Relaxed structures: amorphous Sb5Se60Te35

A learned potential made each cell by melting and quenching, and DFT then relaxed it at 0 K.

A cell of the glass, with its volume free (Sb4Se60Te35), relaxed in r2SCAN+rVV10:
99
Lattice="14.7597 0 0 0 14.7597 0 0 0 14.7597" pbc="T T T"
Se 1.249 3.697 0.324
Te 11.386 4.208 0.407
Se 11.007 14.101 0.498
Se 12.312 6.634 0.609
Se 5.91 8.625 0.728
Te 5.442 1.669 0.971
Se 1.481 6.977 1.096
Se 13.052 9.697 1.051
Te 7.738 10.33 1.082
Te 3.793 13.399 1.106
Te 9.175 2.052 1.765
Se 7.038 3.566 1.851
Sb 0.745 9.354 2.044
Se 0.093 14.5 2.296
Te 7.633 14.452 2.28
Se 5.294 11.938 2.621
Se 0.94 3.37 2.664
Se 13.799 12.483 2.829
Te 5.098 6.107 2.87
Te 4.174 9.656 2.993
Te 13.26 3.794 3.131
Se 11.094 8.613 3.322
Se 9.565 13.07 3.307
Te 2.444 14.474 3.307
Se 12.194 1.468 3.58
Te 8.17 6.258 3.892
Se 14.336 7.947 3.956
Se 10.83 6.422 4.086
Se 3.999 2.474 4.256
Te 10.152 2.661 4.577
Se 7.675 8.644 4.588
Se 2.435 10.641 4.745
Se 1.431 6.885 4.94
Se 5.473 0.818 5.025
Se 12.994 13.015 5.052
Te 4.691 4.808 5.244
Te 10.591 9.985 5.452
Se 7.105 12.66 5.755
Te 9.527 13.575 5.821
Se 12.916 10.886 6.025
Se 0.604 0.766 6.258
Sb 2.759 8.677 6.339
Se 0.464 3.128 6.474
Se 6.431 8.582 6.682
Se 11.572 3.091 6.894
Se 4.258 0.124 7.011
Te 12.127 0.733 7.58
Se 10.886 6.556 7.6
Te 2.655 3.665 7.652
Te 7.264 5.533 7.652
Se 1.016 9.663 7.98
Se 6.726 12.068 7.979
Se 12.795 7.839 8.051
Te 14.567 5.982 8.181
Te 8.015 9.879 8.298
Se 7.889 3.219 8.531
Te 1.49 0.004 8.628
Se 9.936 0.169 8.803
Se 5.773 0.267 8.779
Te 2.841 10.97 9.411
Te 4.786 9.011 9.541
Se 5.886 2.484 9.574
Te 13.077 4.103 9.574
Se 10.282 11.565 9.629
Se 1.831 2.294 9.69
Se 7.995 6.867 9.741
Te 10.511 5.639 9.968
Se 2.907 7.297 10.049
Se 13.741 13.982 10.105
Se 4.298 5.403 10.179
Se 10.88 9.72 10.925
Sb 11.008 13.87 10.965
Se 14.575 12.019 11.063
Se 4.774 12.364 11.331
Se 8.283 14.212 11.609
Se 3.111 14.06 11.719
Te 6.114 6.027 11.933
Se 8.896 8.934 11.949
Se 11.534 1.64 12.086
Se 13.899 4.218 12.096
Se 0.924 5.64 12.081
Te 14.523 8.055 12.297
Se 0.723 0.989 12.384
Te 8.537 1.818 12.717
Te 5.749 1.981 12.982
Se 12.329 7.162 13.012
Se 2.31 10.455 13.246
Sb 1.152 12.965 13.179
Se 4.576 11.067 13.31
Se 8.053 12.605 13.343
Se 9.578 4.886 13.402
Te 10.664 12.011 13.748
Te 12.874 0.447 13.92
Se 13.436 10.998 13.877
Te 3.151 7.445 13.991
Se 2.188 1.772 14.083
Te 4.588 5.091 14.161
Te 9.641 8.782 14.447
Te 7.93 6.445 14.713

A cell of the glass, with its volume free (Sb6Se60Te35), relaxed in r2SCAN+rVV10:
101
Lattice="14.991 0 0 0 14.991 0 0 0 14.991" pbc="T T T"
Se 4.988 2.916 0.187
Se 8.227 4.086 0.221
Se 10.129 1.283 0.431
Se 2.742 2.176 0.361
Se 12.517 6.858 0.44
Se 10.394 9.908 0.584
Te 14.251 3.051 0.864
Se 0.91 8.828 0.959
Se 11.272 14.369 1.017
Sb 14.871 6.345 1.347
Sb 5.131 5.038 1.871
Se 8.335 1.346 2.016
Te 5.486 14.546 1.964
Se 7.209 8.27 2.105
Se 9.441 7.126 2.164
Se 7.869 12.308 2.294
Te 3.007 8.295 2.361
Se 2.57 4.97 2.515
Te 13.652 10.495 2.492
Se 2.317 2.604 2.621
Se 12.569 2.498 2.713
Te 8.936 4.809 2.755
Te 2.738 11.998 2.902
Se 12.638 0.19 2.972
Te 9.7 10.776 3.239
Se 3.353 14.389 3.427
Se 5.788 3.169 3.566
Se 6.024 7.094 3.659
Te 12.83 8.152 3.66
Se 11.98 11.948 3.817
Sb 9.347 14.936 4.022
Se 1.948 7.537 4.531
Sb 6.702 12.409 4.889
Se 3.594 10.902 5.019
Se 7.003 0.022 5.133
Se 10.365 2.021 5.335
Se 5.417 4.506 5.501
Se 13.643 4.468 5.525
Te 1.242 9.76 5.644
Se 9.077 11.711 5.687
Te 14.611 13.03 5.826
Se 0.832 3.586 5.853
Se 13.648 8.65 6.03
Se 13.403 0.258 6.13
Te 7.87 5.204 6.219
Se 10.781 6.032 6.441
Te 3.769 1.991 6.46
Se 10.231 8.291 6.709
Se 2.145 14.978 6.655
Te 8.526 2.661 6.977
Te 6.684 9.422 6.969
Sb 0.272 1.555 7.506
Te 13.533 6.133 7.525
Se 1.286 6.239 7.634
Se 6.137 11.805 7.67
Se 10.23 14.627 8.092
Te 4.269 8.695 8.21
Se 2.399 11.653 8.236
Te 4.398 5.91 8.274
Se 11.949 11.226 8.284
Te 14.392 12.085 8.427
Se 1.086 8.322 8.787
Te 8.774 8.437 8.82
Se 6.392 14.566 8.894
Se 11.754 1.158 9.063
Te 4.036 2.507 9.173
Se 13.699 4.128 9.412
Se 6.497 1.865 9.507
Se 10.501 12.721 9.452
Te 1.229 4.247 10.049
Te 6.562 5.533 10.04
Te 9.702 4.674 10.091
Te 11.198 7.122 10.238
Te 3.146 12.709 10.315
Te 7.431 13.08 10.85
Se 0.863 0.524 11.085
Te 10.565 2.253 11.071
Se 0.85 7.58 11.12
Se 4.196 10.641 11.371
Se 14.24 9.015 11.9
Se 1.11 2.713 12.077
Te 12.363 13.824 12.091
Te 5.483 4.121 12.192
Se 11.624 11.417 12.447
Se 10.73 8.172 12.538
Se 0.472 11.06 12.525
Se 7.18 14.863 12.629
Se 7.62 10.897 12.893
Se 1.196 14.277 13.026
Te 4.641 14.874 13.025
Se 4.022 5.987 13.118
Te 8.171 7.832 13.147
Sb 13.17 5.681 13.201
Te 2.646 10.255 13.442
Se 12.641 3.194 13.883
Se 0.677 5.611 13.911
Se 9.41 5.583 13.941
Te 9.597 11.77 14.122
Te 13.882 14.429 14.304
Te 5.58 7.306 14.678
Se 4.57 13.222 14.948

A cell of the glass, with its volume free (Sb4Se60Te35), relaxed in r2SCAN+rVV10:
99
Lattice="14.799 0 0 0 14.799 0 0 0 14.799" pbc="T T T"
Se 1.891 9.769 0.229
Se 6.503 4.005 0.352
Se 7.278 13.723 0.569
Se 5.69 10.889 0.94
Se 10.887 5.191 0.975
Te 12.149 11.333 0.963
Te 3.183 4.934 1.092
Se 7.88 7.659 1.143
Se 8.577 0.758 1.15
Te 11.47 0.454 1.455
Se 9.791 10.729 1.76
Se 14.165 4.688 2.045
Se 14.128 0.479 2.074
Se 13.395 8.516 2.07
Se 4.931 1.242 2.2
Se 4.292 6.95 2.327
Se 2.284 13.296 2.441
Sb 6.697 5.65 2.465
Te 0.893 9.771 2.548
Se 1.469 3.741 2.622
Te 9.498 3.746 2.567
Te 6.833 9.324 2.875
Se 4.617 3.324 3.212
Te 3.646 11.316 3.384
Se 3.128 0.337 3.529
Se 9.565 12.325 3.482
Te 13.642 2.19 3.84
Te 13.631 6.976 4.067
Te 13.208 12.321 4.106
Se 7.82 1.475 4.367
Se 10.223 6.937 4.393
Se 10.452 4.636 4.819
Te 7.726 7.267 5.032
Se 11 11.382 5.064
Te 10.184 1.013 5.315
Se 2.751 7.986 5.329
Se 6.608 11.837 5.447
Te 4.628 6.246 5.776
Se 2.777 11.993 5.791
Te 6.609 3.249 5.896
Se 12.934 8.565 6.002
Se 14.344 13.622 6.022
Se 13.856 4.383 6.125
Se -0.001 10.022 6.117
Se 13.215 0.873 6.172
Se 8.027 10.381 6.623
Te 4.721 10.921 7.084
Se 9.492 14.325 7.244
Te 3.981 1.062 7.295
Se 0.568 3.009 7.347
Te 1.424 8.267 7.519
Se 8.391 3.587 7.646
Te 12.168 5.089 7.94
Se 2.08 4.617 8.111
Te 9.94 7.924 8.131
Se 4.888 6.256 8.308
Te 12.019 13.532 8.334
Se 8.628 11.572 8.631
Se 1.944 0.522 8.749
Te 6.142 0.349 8.832
Se 11.416 2.831 8.82
Te 1.732 12.646 8.923
Se 6.089 8.191 9.086
Se 2.751 9.678 9.082
Se 11.333 9.8 9.149
Te 7.227 2.718 9.824
Se 14.179 12.453 9.817
Se 8.153 7.351 9.884
Se 1.03 5.45 10.078
Se 9.338 0.433 10.342
Te 6.592 11.322 10.254
Te 13.321 8.692 10.392
Se 10.675 13.131 10.458
Sb 13.026 2.952 10.916
Te 3.791 1.567 11.324
Te 3.245 5.433 11.446
Te 0.46 14.306 12.034
Se 12.97 0.627 12.091
Se 4.118 10.578 12.091
Se 6.085 6.505 12.229
Te 11.031 6.688 12.311
Se 7.929 10.582 12.368
Se 10.845 3.291 12.453
Se 12.989 10.008 12.455
Te 9.485 1.045 12.836
Te 6.156 1.606 12.788
Te 2.325 7.548 12.988
Se 6.98 13.916 12.989
Se 13.296 5.653 13.106
Te 2.147 2.794 13.195
Te 3.293 12.769 13.264
Te 7.844 5.364 13.526
Sb 5.957 9.365 13.626
Se 11.178 8.738 13.667
Se 1.044 11.641 13.79
Se 1.412 0.516 14.224
Se 11.664 13.453 14.437
Sb 12.659 3.578 14.708
Se 1.11 6.16 14.778

A cell of the glass, with its volume free (Sb6Se60Te35), relaxed in r2SCAN+rVV10:
101
Lattice="14.8762 0 0 0 14.8762 0 0 0 14.8762" pbc="T T T"
Te 3.013 11.187 0.076
Se 12.669 11.738 0.32
Te 3.357 8.45 0.614
Te 3.098 0.262 0.922
Se 2.377 5.053 0.93
Te 14.576 8.601 0.926
Se 7.851 8.045 0.988
Se 5.01 1.902 1.13
Se 6.298 6.225 1.126
Se 12.942 0.537 1.17
Te 14.873 5.707 1.214
Se 14.623 2.181 1.26
Te 5.961 12.524 1.586
Te 10.75 3.484 1.905
Te 10.717 11.492 1.973
Te 1.239 11.905 2.03
Se 8.293 2.712 2.146
Se 10.497 5.944 2.361
Se 7.02 9.593 2.506
Se 8.01 13.707 2.46
Se 1.412 1.189 2.611
Se 3.961 8.581 3.052
Se 11.866 0.416 3.281
Se 11.325 9.367 3.277
Se 5.918 5.83 3.371
Se 1.693 8.001 3.822
Te 13.79 9.615 3.998
Se 2.787 11.726 4.056
Te 12.465 12.988 4.154
Te 7.306 3.641 4.259
Se 11.837 6.192 4.365
Sb 7.972 8.054 4.594
Te 5.203 0.231 4.659
Te 3.277 3.127 4.763
Te 6.986 12.84 4.815
Se 13.468 3.24 5.045
Te 2.634 13.952 5.389
Se 8.963 10.236 5.786
Te 11.035 4.311 5.897
Se 5.861 8.29 6.062
Se 4.81 4.606 6.292
Te 1.884 8.092 6.339
Te 14.375 13.297 6.347
Se 14.036 10.694 6.425
Se 1.934 1.991 6.501
Se 8.661 5.751 6.464
Te 7.335 1.357 6.793
Te 11.119 0.4 7.034
Te 13.656 1.639 6.983
Se 13.804 5.632 7.042
Se 1.366 5.687 6.961
Sb 11.418 8.581 7.257
Se 5.922 12.252 7.459
Te 3.501 11.422 7.585
Sb 7.247 9.755 7.716
Te 5.365 2.822 8.102
Se 9.302 7.232 8.2
Te 9.527 2.166 8.471
Se 8.907 12.912 8.546
Se 13.278 7.34 8.622
Te 11.376 12.252 8.6
Se 4.179 9.246 8.91
Se 10.951 9.869 9.476
Se 2.991 14.863 9.69
Te 5.543 0.164 9.844
Te 1.904 6.909 9.786
Te 1.893 2.327 9.979
Se 11.078 4.669 9.973
Se 14.708 10.242 10.014
Te 5.205 6.023 10.121
Se 7.661 5.303 10.33
Se 0.336 4.996 10.515
Te 1.402 12.201 10.626
Se 12.316 2.859 10.919
Se 7.203 10.501 10.997
Te 8.188 12.828 11.007
Sb 4.584 10.083 11.345
Se 11.701 6.412 11.384
Se 7.477 3.283 11.534
Se 14.589 8.954 11.946
Se 11.31 13.433 11.901
Se 13.355 14.634 11.904
Se 5.171 7.624 12.146
Se 1.977 8.115 12.11
Se 5.616 0.694 12.356
Se 1.452 2.072 12.531
Se 8.775 8.289 12.463
Sb 1.752 4.66 12.829
Te 0.238 13.089 12.924
Se 4.699 13.534 13.079
Te 9.959 6.17 13.28
Sb 11.97 10.106 13.252
Se 9.5 1.352 13.419
Te 11.546 2.933 13.357
Se 14.22 5.276 13.639
Se 7.044 4.089 13.721
Se 9.438 10.045 13.904
Se 6.448 12.182 13.953
Se 10.364 14.136 13.994
Se 4.813 3.616 14.295
Se 12.305 7.974 14.801

A cell of the glass, with its volume free (Sb4Se60Te35), relaxed in r2SCAN+rVV10:
99
Lattice="14.8005 0 0 0 14.8005 0 0 0 14.8005" pbc="T T T"
Te 13.632 9.286 0.188
Te 5.055 1.404 0.337
Te 9.53 9.994 0.506
Se 11.053 14.241 0.621
Se 2.527 1.684 0.94
Se 4.898 4.034 0.89
Se 5.516 7.63 0.887
Te 13.059 5.284 1.192
Se 1.902 7.93 1.191
Se 13.352 14.422 1.219
Se 7.007 11.432 1.328
Se 1.907 14.324 1.509
Se 14.683 3.345 1.717
Se 7.98 5.762 2.014
Se 11.51 11.012 2.012
Se 9.901 4.631 2.703
Te 5.989 9.62 2.738
Sb 9.914 12.891 2.836
Te 8.774 8.155 2.934
Se 3.873 11.448 2.914
Te 7.392 1.231 2.984
Te 13.421 1.509 2.983
Te 2.704 6.049 3.146
Te 13.735 12.375 3.595
Te 1.961 10.215 3.958
Te 14.695 6.659 4.084
Te 5.262 2.579 4.215
Se 12.068 7.451 4.18
Se 11.783 13.73 4.507
Se 9.455 10.412 4.663
Se 9.217 1.517 4.763
Se 2.53 14.676 4.85
Se 2.509 3.978 5.041
Te 4.027 7.673 4.985
Te 9.272 4.092 5.188
Se 5.996 5.963 5.224
Se 6.805 13.074 5.31
Se 7.817 7.421 5.395
Se 13.751 10.482 5.483
Te 7.092 10.536 5.621
Se 4.512 0.846 5.889
Te 11.024 6.569 6.237
Se 0.556 7.067 6.507
Se 14.514 1.705 6.683
Te 0.981 14.139 6.719
Te 1.848 10.854 6.759
Te 11.857 10.832 7.13
Te 8.367 13.805 7.187
Te 2.175 5.055 7.279
Se 4.281 11.008 7.478
Te 10.07 2.718 7.825
Se 12.846 5.481 7.819
Se 5.029 8.749 7.916
Te 6.688 2.613 8.203
Se 4.097 2.687 8.529
Se 11.545 14.435 8.587
Se 8.694 7.757 8.653
Te 13.166 1.571 8.816
Se 7.145 6.12 8.92
Se 6.976 0.156 8.967
Se 10.888 4.789 9.056
Te 13.085 12.328 9.145
Se 3.391 7.809 9.301
Se 7.708 9.868 9.396
Se 14.371 9.697 9.548
Se 9.8 10.898 9.742
Sb 12.217 8.239 10.128
Se 14.752 0.174 10.375
Se 3.918 4.113 10.412
Te 14.712 5.316 10.5
Se 1.367 2.004 10.793
Se 8.073 4.851 10.892
Se 3.374 9.575 10.854
Se 1.584 12.445 11.231
Se 6.293 11.977 11.379
Se 10.808 9.834 11.644
Se 5.019 13.933 11.662
Se 9.394 6.444 11.875
Te 0.688 10.26 11.915
Se 13.708 7.151 12.007
Se 6.25 8.427 12.119
Se 10.764 1.415 12.193
Se 4.46 2.609 12.244
Te 8.656 12.764 12.168
Sb 8.135 1.413 12.345
Te 14.498 3.301 12.445
Se 3.309 6.277 12.858
Te 5.93 4.542 13.385
Sb 4.101 8.681 13.537
Se 13.591 11.308 13.476
Se 12.15 4.679 13.658
Te 7.682 7.244 13.909
Se 8.129 3.263 14.148
Se 1.809 13.34 14.087
Te 4.381 13.285 14.079
Se 7.936 14.265 14.119
Se 11.392 8.197 14.44
Te 11.358 2.244 14.515
Te 1.251 5.995 14.476

A cell of the glass, with its volume free (Sb6Se60Te35), relaxed in r2SCAN+rVV10:
101
Lattice="14.7684 0 0 0 14.7684 0 0 0 14.7684" pbc="T T T"
Se 3.47 0.993 0.095
Te 2.207 10.514 0.121
Te 9.665 6.182 0.151
Se 7.219 14.339 0.243
Se 0.533 3.233 0.491
Se 3.929 5.576 0.485
Se 4.166 13.666 1.196
Se 10.919 14.082 1.213
Te 12.802 9.859 1.303
Se 6.225 10.781 1.358
Se 6.529 4.074 1.463
Se 8.513 7.903 1.65
Se 4.536 9.155 1.563
Te 1.736 6.595 1.746
Se 2.337 12.343 1.88
Te 2.477 2.484 2.144
Te 8.808 2.962 2.225
Te 13.395 7.141 2.27
Te 9.223 12.238 2.369
Se 14.686 14.504 2.706
Se 11.839 2.445 2.836
Te 6.294 5.824 3.354
Te 12.389 14.731 3.513
Te 5.089 0.962 3.638
Se 7.068 10.603 3.616
Te 12.396 11.076 3.711
Te 9.643 8.173 3.975
Se 2.869 6.845 4.054
Te 0.532 4.008 4.243
Se 8.926 13.976 4.233
Se 0 11.613 4.419
Se 10.559 5.888 4.471
Se 2.901 0.367 4.833
Te 4.269 4.631 4.841
Te 0.906 9.108 4.756
Te 8.555 4.034 4.9
Se 13.555 7.733 4.891
Sb 12.485 3.413 5.226
Te 5.777 12.329 5.188
Se 3.648 10.985 5.42
Se 6.003 2.376 5.567
Se 13.602 1.148 5.972
Te 6.698 8.081 5.994
Se 10.296 13.197 5.985
Se 10.053 2.39 6.153
Se 1.211 3.394 6.656
Se 4.371 7.482 6.883
Te 3.719 14.061 7.034
Se 1.077 9.053 7.289
Se 9.685 9.746 7.382
Se 6.582 4.516 7.769
Te 11.917 8.659 7.799
Se 1.818 5.265 7.905
Sb 3.609 9.813 7.908
Se 12.441 0.552 7.989
Te 8.562 13.425 8.006
Se 14.555 12.101 8.195
Te 4.578 1.537 8.486
Te 7.858 8.158 8.638
Se 8.913 0.906 8.725
Se 11.794 4.014 8.658
Se 10.219 5.821 8.691
Se 14.623 6.305 8.74
Se 6.189 10.663 9.083
Te 14.51 14.475 9.174
Te 8.279 4.333 9.538
Te 5.125 6.617 9.515
Se 10.439 12.102 9.516
Se 4.875 12.587 9.839
Se 14.463 10.613 10
Se 13.506 4.732 10.103
Se 12.362 9.419 10.183
Se 3.488 8.305 10.441
Te 2.816 11.343 10.722
Se 3.481 0.892 10.781
Se 11.299 13.805 10.796
Se 1.534 2.187 11.232
Se 7.575 13.725 11.353
Se 8.626 8.183 11.56
Sb 8.026 10.782 11.616
Se 5.105 3.711 11.87
Se 1.349 5.519 11.976
Te 6.613 5.763 11.974
Se 8.426 1.973 12.067
Te 1.625 13.46 12.185
Se 13.171 1.696 12.442
Se 9.956 3.732 12.68
Te 10.991 7.513 12.914
Sb 9.681 13.889 12.956
Se 5.801 10.722 13.096
Sb 5.64 13.373 13.11
Sb 2.503 3.58 13.336
Se 0.361 11.481 13.291
Se 0.601 7.174 13.445
Se 9.787 11.321 13.451
Te 6.402 1.797 13.709
Se 11.577 2.677 13.953
Te 4.764 7.71 14.101
Se 13.277 6.376 14.251
Te 14.183 0.63 14.635
Te 12.801 12.802 14.596
